Relaxed structures from a DFT study of interstitial N next to interstitial N in HfO2 (P21/c)

They can include metastable forms, forms that only their symmetry keeps from distorting, and reference structures, such as a clean host or a free molecule. Many lattices were held, and may come from another functional. Learned potentials proposed many of the starting structures, and made any amorphous part.

A supercell with the defect (32 Hf, 2 N and 64 O atoms, charge -1, net moment 1 μB), relaxed in r2SCAN:
98
Lattice="1.7293 0 -10.4475 9.3624 0 5.2101 -5.1136 -10.3633 0.0068" pbc="T T T"
O -1.313 -8.624 -9.625
Hf 0.498 -2.415 -9.493
Hf -2.506 -10.142 -8.907
O 4.351 -0.844 -8.655
O -0.778 -6.052 -8.597
O 1.12 -3.922 -7.969
O 1.048 -9.035 -7.945
O 1.622 -1.339 -7.769
O 1.557 -6.538 -7.731
O -1.755 -9.538 -7.008
O 3.401 -4.325 -7.014
Hf -0.065 -5.43 -6.706
Hf 5.115 -5.393 -6.732
Hf 5.094 -0.234 -6.746
Hf 2.188 -7.963 -6.309
Hf 7.33 -2.866 -6.337
Hf 2.19 -2.818 -6.34
O -1.121 -7.065 -6.068
O 3.937 -6.91 -6.052
O 3.936 -1.745 -6.034
O 0.572 -3.887 -5.371
O 0.636 -9.139 -5.331
O 5.731 -9.07 -5.323
O 5.752 -3.902 -5.29
O 1.092 -1.279 -5.164
O 1.093 -6.406 -5.117
O 6.238 -6.395 -5.098
O 6.271 -1.294 -5.083
O 8.259 -3.741 -4.709
O -2.208 -8.635 -4.396
O 2.851 -8.48 -4.38
O 2.907 -3.437 -4.42
Hf -0.458 -7.582 -4.138
Hf 4.655 -7.536 -4.133
Hf 4.653 -2.364 -4.114
Hf -3.386 -10.152 -3.716
Hf 1.794 -10.115 -3.742
Hf 1.749 -4.947 -3.709
O 8.794 -0.534 -3.734
Hf 6.893 -4.921 -3.645
O -1.613 -6.055 -3.47
O 3.484 -6.006 -3.44
O 3.442 -0.857 -3.44
O 0.173 -9.007 -2.717
O 5.32 -9.007 -2.71
O 0.194 -3.838 -2.74
O 5.221 -3.842 -2.685
N 7.573 -2.813 -2.685
N 8.631 -2.368 -2.56
O 0.681 -6.51 -2.502
O 5.771 -6.537 -2.527
O 0.678 -1.322 -2.527
O 5.722 -1.259 -2.485
O 2.507 -9.493 -1.851
O -2.647 -9.488 -1.805
O 2.491 -4.338 -1.799
Hf 9.313 -0.261 -1.599
Hf -0.886 -5.397 -1.548
Hf 4.235 -5.402 -1.541
O 7.412 -4.647 -1.51
Hf 4.195 -0.189 -1.531
Hf 1.322 -7.998 -1.1
Hf 6.437 -8.009 -1.105
Hf 1.355 -2.806 -1.127
Hf 6.346 -2.767 -0.962
O -2.063 -6.894 -0.805
O 3.043 -6.921 -0.823
O 3.063 -1.742 -0.825
O 7.946 -1.441 -0.536
O -0.175 -3.937 -0.159
O -0.249 -9.101 -0.11
O 4.853 -9.15 -0.139
O 4.809 -3.952 -0.064
O 5.361 -6.475 0.085
O 0.249 -6.444 0.11
O 0.304 -1.229 0.057
O 5.289 -1.244 0.152
O 2.063 -8.65 0.805
O 2.05 -3.44 0.818
O 7.148 -3.413 0.854
Hf 3.791 -7.572 1.069
Hf -1.322 -7.547 1.1
Hf 3.758 -2.376 1.12
Hf 8.875 -2.316 1.093
Hf 0.886 -10.147 1.548
Hf 0.918 -4.992 1.524
Hf 6.009 -4.986 1.487
O 2.647 -6.057 1.805
O 7.697 -0.851 1.906
O 4.414 -9.025 2.496
O 4.435 -3.859 2.52
O 4.949 -6.52 2.714
O 4.92 -1.343 2.733
O 6.779 -4.331 3.297
O 1.613 -9.49 3.47
Hf 8.467 -0.195 3.717
Hf 5.572 -7.973 4.141
O 7.328 -1.768 4.349

A supercell with the defect (32 Hf, 2 N and 64 O atoms, charge -1, net moment 1 μB), relaxed in HSE06:
98
Lattice="1.7293 0 -10.4475 9.3624 0 5.2101 -5.1136 -10.3633 0.0068" pbc="T T T"
O -1.303 -8.64 -9.643
Hf 0.497 -2.413 -9.495
Hf -2.502 -10.143 -8.906
O -0.783 -6.065 -8.589
O 4.341 -0.862 -8.637
O 1.059 -9.037 -7.954
O 1.134 -3.919 -7.976
O 1.614 -1.333 -7.763
O 1.547 -6.537 -7.722
O -1.743 -9.52 -7.026
O 3.413 -4.307 -7.032
Hf -0.07 -5.435 -6.705
Hf 5.111 -5.392 -6.731
Hf 5.089 -0.234 -6.745
Hf 2.193 -7.963 -6.31
Hf 7.334 -2.865 -6.333
Hf 2.193 -2.817 -6.34
O -1.132 -7.052 -6.051
O 3.927 -6.891 -6.034
O 3.926 -1.727 -6.016
O 0.585 -3.891 -5.38
O 0.648 -9.136 -5.34
O 5.74 -9.069 -5.331
O 5.761 -3.9 -5.296
O 1.082 -1.281 -5.158
O 1.082 -6.409 -5.107
O 6.228 -6.397 -5.09
O 6.258 -1.291 -5.074
O 8.258 -3.738 -4.708
O -2.198 -8.654 -4.414
O 2.862 -8.493 -4.397
O 2.917 -3.455 -4.438
Hf -0.464 -7.582 -4.137
Hf 4.653 -7.534 -4.133
Hf 4.65 -2.364 -4.114
Hf -3.382 -10.152 -3.716
Hf 1.8 -10.109 -3.742
Hf 1.754 -4.947 -3.709
O 8.785 -0.538 -3.71
Hf 6.897 -4.924 -3.645
O -1.625 -6.072 -3.45
O 3.472 -6.025 -3.422
O 3.429 -0.874 -3.422
O 0.183 -9.007 -2.725
O 5.333 -9.006 -2.718
O 0.204 -3.84 -2.748
O 5.228 -3.848 -2.691
N 7.571 -2.797 -2.682
N 8.633 -2.384 -2.563
O 0.67 -6.508 -2.493
O 5.759 -6.538 -2.519
O 0.667 -1.322 -2.524
O 5.708 -1.263 -2.478
O 2.512 -9.48 -1.859
O -2.637 -9.473 -1.823
O 2.502 -4.32 -1.817
Hf 9.309 -0.257 -1.599
Hf -0.891 -5.398 -1.547
Hf 4.232 -5.402 -1.542
O 7.42 -4.643 -1.534
Hf 4.191 -0.192 -1.533
Hf 1.325 -7.997 -1.099
Hf 6.439 -8.011 -1.105
Hf 1.359 -2.806 -1.127
Hf 6.346 -2.769 -0.96
O -2.07 -6.884 -0.792
O 3.032 -6.905 -0.804
O 3.052 -1.725 -0.806
O 7.948 -1.444 -0.537
O -0.171 -3.931 -0.164
O -0.237 -9.102 -0.119
O 4.864 -9.148 -0.147
O 4.818 -3.952 -0.067
O 5.352 -6.476 0.094
O 0.237 -6.443 0.119
O 0.296 -1.23 0.06
O 5.284 -1.251 0.158
O 2.07 -8.661 0.792
O 2.061 -3.457 0.799
O 7.157 -3.43 0.837
Hf 3.784 -7.569 1.07
Hf -1.325 -7.548 1.099
Hf 3.754 -2.375 1.12
Hf 8.871 -2.317 1.089
Hf 0.891 -10.147 1.547
Hf 0.922 -4.99 1.526
Hf 6.011 -4.986 1.492
O 2.637 -6.072 1.823
O 7.688 -0.866 1.915
O 4.424 -9.027 2.487
O 4.446 -3.86 2.517
O 4.939 -6.518 2.723
O 4.909 -1.341 2.741
O 6.788 -4.316 3.288
O 1.626 -9.473 3.45
Hf 8.465 -0.196 3.711
Hf 5.578 -7.976 4.141
O 7.319 -1.752 4.366

A supercell with the defect (32 Hf, 2 N and 64 O atoms, charge -1, net moment 1 μB), relaxed in PBEsol:
98
Lattice="1.7293 0 -10.4475 9.3624 0 5.2101 -5.1136 -10.3633 0.0068" pbc="T T T"
O -1.312 -8.623 -9.626
Hf 0.502 -2.408 -9.491
Hf -2.509 -10.137 -8.908
O 4.35 -0.842 -8.655
O -0.778 -6.048 -8.597
O 1.114 -3.918 -7.962
O 1.049 -9.032 -7.943
O 1.623 -1.34 -7.772
O 1.556 -6.536 -7.732
O -1.753 -9.537 -7.01
O 3.402 -4.324 -7.016
Hf -0.061 -5.433 -6.705
Hf 5.117 -5.397 -6.731
Hf 5.095 -0.239 -6.746
Hf 2.186 -7.968 -6.31
Hf 7.328 -2.867 -6.337
Hf 2.186 -2.821 -6.34
O -1.125 -7.062 -6.065
O 3.934 -6.909 -6.051
O 3.932 -1.744 -6.033
O 0.575 -3.891 -5.365
O 0.636 -9.138 -5.33
O 5.731 -9.07 -5.322
O 5.753 -3.901 -5.289
O 1.09 -1.281 -5.166
O 1.094 -6.407 -5.117
O 6.238 -6.393 -5.1
O 6.268 -1.29 -5.089
O 8.261 -3.732 -4.706
O -2.205 -8.636 -4.397
O 2.854 -8.482 -4.383
O 2.911 -3.438 -4.421
Hf -0.456 -7.577 -4.137
Hf 4.659 -7.53 -4.133
Hf 4.657 -2.36 -4.114
Hf -3.388 -10.148 -3.717
Hf 1.79 -10.112 -3.743
Hf 1.748 -4.943 -3.709
O 8.791 -0.535 -3.735
Hf 6.894 -4.91 -3.642
O -1.618 -6.058 -3.463
O 3.482 -6.008 -3.438
O 3.441 -0.858 -3.438
O 0.174 -9.009 -2.716
O 5.318 -9.007 -2.711
O 0.193 -3.839 -2.735
O 5.22 -3.842 -2.682
N 7.575 -2.829 -2.681
N 8.63 -2.352 -2.563
O 0.681 -6.512 -2.504
O 5.774 -6.537 -2.527
O 0.677 -1.324 -2.528
O 5.729 -1.264 -2.492
O -2.644 -9.489 -1.807
O 2.507 -9.497 -1.85
O 2.493 -4.34 -1.8
Hf 9.312 -0.272 -1.602
Hf -0.884 -5.404 -1.546
Hf 4.238 -5.408 -1.539
O 7.414 -4.646 -1.509
Hf 4.198 -0.195 -1.532
Hf 1.321 -8.003 -1.1
Hf 6.433 -8.015 -1.104
Hf 1.353 -2.811 -1.126
Hf 6.341 -2.774 -0.963
O -2.065 -6.896 -0.803
O 3.042 -6.922 -0.822
O 3.063 -1.744 -0.824
O 7.945 -1.449 -0.539
O -0.176 -3.94 -0.153
O 4.854 -9.152 -0.138
O -0.248 -9.102 -0.109
O 4.807 -3.955 -0.061
O 5.361 -6.475 0.085
O 0.248 -6.443 0.108
O 0.307 -1.226 0.055
O 5.29 -1.242 0.146
O 2.064 -8.649 0.803
O 2.05 -3.437 0.818
O 7.151 -3.418 0.853
Hf 3.793 -7.567 1.07
Hf -1.32 -7.542 1.1
Hf 3.761 -2.37 1.12
Hf 8.878 -2.314 1.092
Hf 0.884 -10.141 1.546
Hf 0.915 -4.987 1.525
Hf 6.005 -4.982 1.489
O 2.645 -6.056 1.806
O 7.696 -0.85 1.903
O 4.416 -9.024 2.498
O 4.436 -3.857 2.522
O 4.947 -6.521 2.712
O 4.92 -1.343 2.728
O 6.78 -4.331 3.301
O 1.617 -9.488 3.464
Hf 8.471 -0.2 3.715
Hf 5.57 -7.978 4.141
O 7.326 -1.764 4.35

A supercell with the defect (32 Hf, 2 N and 64 O atoms, charge -1, net moment 1 μB), relaxed in RPBE:
98
Lattice="1.7293 0 -10.4475 9.3624 0 5.2101 -5.1136 -10.3633 0.0068" pbc="T T T"
O -1.334 -8.591 -9.591
Hf 0.505 -2.416 -9.496
Hf -2.508 -10.14 -8.907
O 4.374 -0.805 -8.688
O -0.771 -6.028 -8.61
O 1.104 -3.922 -7.96
O 1.032 -9.027 -7.932
O 1.634 -1.349 -7.78
O 1.571 -6.537 -7.742
O -1.78 -9.577 -6.97
O 3.377 -4.365 -6.976
O 3.315 -9.524 -6.937
Hf -0.067 -5.421 -6.706
Hf 5.119 -5.395 -6.732
Hf 5.097 -0.237 -6.744
Hf 2.181 -7.961 -6.307
Hf 7.328 -2.869 -6.34
Hf 2.187 -2.82 -6.341
O -1.096 -7.098 -6.103
O 3.959 -6.95 -6.086
O 3.958 -1.782 -6.068
O 0.554 -3.882 -5.361
O 0.623 -9.149 -5.318
O 5.72 -9.071 -5.311
O 5.738 -3.907 -5.279
O 1.105 -1.274 -5.175
O 1.107 -6.396 -5.13
O 6.252 -6.391 -5.108
O 6.289 -1.3 -5.093
O 8.263 -3.742 -4.709
O -2.23 -8.595 -4.361
O 2.884 -3.399 -4.385
O 2.825 -8.446 -4.344
Hf -0.451 -7.584 -4.14
Hf 4.655 -7.538 -4.134
Hf 4.655 -2.361 -4.114
O 8.811 -0.526 -3.781
Hf -3.39 -10.149 -3.716
Hf 1.797 -10.124 -3.742
Hf 1.746 -4.945 -3.71
Hf 6.885 -4.915 -3.644
O -1.586 -6.021 -3.51
O 3.509 -5.968 -3.478
O 3.466 -0.817 -3.477
O 0.158 -9.008 -2.706
O 5.304 -9.005 -2.701
O 0.18 -3.835 -2.731
O 5.209 -3.832 -2.674
N 7.577 -2.835 -2.685
N 8.629 -2.346 -2.559
O 0.698 -6.518 -2.516
O 5.788 -6.54 -2.537
O 0.695 -1.325 -2.535
O 5.739 -1.259 -2.494
O -2.67 -9.521 -1.771
O 2.5 -9.516 -1.837
O 2.469 -4.376 -1.766
Hf -0.88 -5.4 -1.553
Hf 9.32 -0.266 -1.6
Hf 4.238 -5.405 -1.541
O 7.394 -4.655 -1.463
Hf 4.197 -0.186 -1.53
Hf 1.32 -8.001 -1.102
Hf 6.437 -8.006 -1.104
Hf 1.354 -2.807 -1.128
Hf 6.338 -2.766 -0.958
O 3.063 -6.954 -0.857
O 3.089 -1.78 -0.862
O -2.045 -6.922 -0.833
O 7.943 -1.44 -0.536
O -0.179 -3.95 -0.152
O 4.84 -9.154 -0.13
O -0.264 -9.101 -0.099
O 4.79 -3.957 -0.056
O 0.324 -1.225 0.049
O 5.372 -6.474 0.074
O 0.264 -6.444 0.099
O 5.293 -1.231 0.145
O 2.045 -8.623 0.833
O 2.025 -3.402 0.855
O 7.122 -3.378 0.893
Hf 3.795 -7.574 1.068
Hf -1.32 -7.544 1.102
Hf 3.76 -2.375 1.121
Hf 8.877 -2.312 1.096
Hf 0.916 -4.995 1.523
Hf 6.009 -4.989 1.481
Hf 0.88 -10.144 1.553
O 2.67 -6.024 1.771
O 7.716 -0.814 1.887
O 4.399 -9.02 2.508
O 4.419 -3.856 2.528
O 4.964 -6.525 2.702
O 4.933 -1.346 2.725
O 6.76 -4.367 3.316
Hf 8.467 -0.193 3.723
Hf 5.567 -7.971 4.142
O 7.354 -1.804 4.31

A supercell with the defect (48 Hf, 2 N and 96 O atoms, charge -1, net moment 1 μB), relaxed in r2SCAN:
146
Lattice="-4.2489 10.3633 -5.2169 4.2489 10.3633 5.2169 11.0918 -5.1816 -5.2374" pbc="T T T"
Hf 7.749 5.393 -8.938
O 6.22 6.452 -7.98
N 3.326 7.545 -7.9
N 4.381 8 -7.778
O 6.73 9.039 -7.772
O 6.661 3.827 -7.738
O 8.454 0.854 -7.009
O 8.501 6.052 -7.034
O 8.484 11.245 -7.033
Hf 5.064 10.109 -6.811
Hf 5.051 4.935 -6.707
O 3.165 5.715 -6.719
Hf 7.29 7.549 -6.354
Hf 7.295 2.392 -6.328
Hf 2.113 7.584 -6.163
O 9.056 -1.764 -6.136
O 3.998 3.299 -6.066
O 9.034 3.451 -6.061
O 9.025 8.634 -6.057
O -1.218 8.627 -6.023
O 3.705 8.915 -5.74
O 10.921 -3.925 -5.396
O 10.844 6.442 -5.35
O 5.683 6.476 -5.364
O 5.729 11.594 -5.364
O 5.745 1.222 -5.342
O 10.831 1.268 -5.333
O 0.564 6.416 -5.273
O 0.633 11.618 -5.338
O 10.827 11.618 -5.344
O 6.208 9.089 -5.157
O 6.212 3.959 -5.119
O 1.036 9.107 -5.065
O 7.959 1.883 -4.395
O 8.025 6.916 -4.438
O -2.166 12.099 -4.418
O 2.947 12.064 -4.432
O 8.028 12.099 -4.412
Hf 9.843 -2.403 -4.298
O 2.9 6.945 -4.325
Hf 9.758 7.988 -4.164
Hf 4.661 2.79 -4.133
Hf 9.754 2.821 -4.137
Hf -0.493 7.978 -4.098
Hf 4.639 8.038 -4.11
Hf -0.45 13.176 -4.142
Hf 4.666 13.164 -4.146
Hf 9.76 13.182 -4.136
Hf 6.905 0.247 -3.754
O 8.792 -0.533 -3.742
Hf 11.963 0.219 -3.71
Hf 1.757 5.381 -3.694
Hf 6.867 5.414 -3.704
Hf 11.985 5.4 -3.743
Hf 1.768 10.577 -3.685
Hf 6.862 10.57 -3.726
Hf 11.962 10.573 -3.711
Hf 6.892 15.799 -3.651
O 3.502 4.327 -3.452
O 8.612 4.367 -3.433
O -1.628 9.504 -3.407
O 8.587 9.491 -3.444
O 3.472 14.663 -3.429
O 8.578 14.675 -3.38
O 3.44 9.474 -3.292
O 5.295 1.355 -2.723
O 10.431 1.376 -2.717
O 0.181 6.514 -2.694
O 5.307 6.519 -2.713
O 10.408 6.517 -2.735
O 0.199 11.698 -2.729
O 5.3 11.676 -2.74
O 10.395 11.69 -2.737
O 5.226 16.869 -2.689
O 5.736 -1.271 -2.481
O 0.683 3.85 -2.53
O 5.811 3.855 -2.507
O 10.905 3.869 -2.504
O 0.675 9.021 -2.479
O 5.798 9.027 -2.509
O 10.899 9.026 -2.531
O 0.675 14.211 -2.508
O 5.774 14.169 -2.528
O 12.765 6.071 -1.952
O 7.627 0.869 -1.864
O 2.493 0.859 -1.817
O 2.491 6.015 -1.782
O 7.618 6.054 -1.8
O 2.498 11.243 -1.792
O 7.594 11.179 -1.811
O 2.485 16.391 -1.783
Hf 4.207 -0.211 -1.523
Hf -0.893 4.982 -1.53
Hf 4.243 4.972 -1.533
Hf 9.343 4.975 -1.519
Hf -0.883 10.146 -1.518
Hf 4.22 10.145 -1.501
Hf 9.339 10.131 -1.54
Hf -0.9 15.331 -1.533
Hf 4.243 15.326 -1.534
Hf 1.357 2.385 -1.126
Hf 6.446 2.363 -1.108
Hf 11.539 2.381 -1.098
Hf 1.326 7.547 -1.074
Hf 11.567 7.507 -1.135
Hf 6.447 7.557 -1.08
Hf 1.325 12.749 -1.096
Hf 6.451 12.724 -1.107
Hf 1.315 17.914 -1.081
O 3.09 3.436 -0.842
O 8.177 3.446 -0.833
O 13.258 3.481 -0.812
O 3.044 8.631 -0.786
O 8.18 8.629 -0.806
O 3.049 13.82 -0.823
O 4.874 6.434 -0.111
O 9.998 6.455 -0.087
O 4.874 11.626 -0.119
O 0.301 3.948 0.05
O 5.378 3.927 0.1
O 10.477 3.951 0.12
O 0.24 9.1 0.112
O 5.361 9.103 0.106
O 10.522 9.069 0.12
O 0.24 14.293 0.104
O 5.374 14.277 0.089
O 0.231 19.472 0.114
O 12.5 6.63 0.495
O 2.065 6.907 0.816
O 7.18 6.912 0.813
O 2.07 12.095 0.779
O 7.171 12.094 0.816
O 2.023 17.291 0.835
Hf 3.789 7.978 1.089
Hf 8.915 7.996 1.11
Hf 3.788 13.18 1.067
Hf 6.014 5.395 1.526
Hf 5.997 10.581 1.511
O 2.628 4.336 1.776
O 2.615 9.483 1.785
O 7.704 9.494 1.79
O 2.623 14.712 1.775
O 4.438 6.515 2.501
O 4.439 11.706 2.473
O 4.915 9.029 2.722
Hf 3.346 10.149 3.678
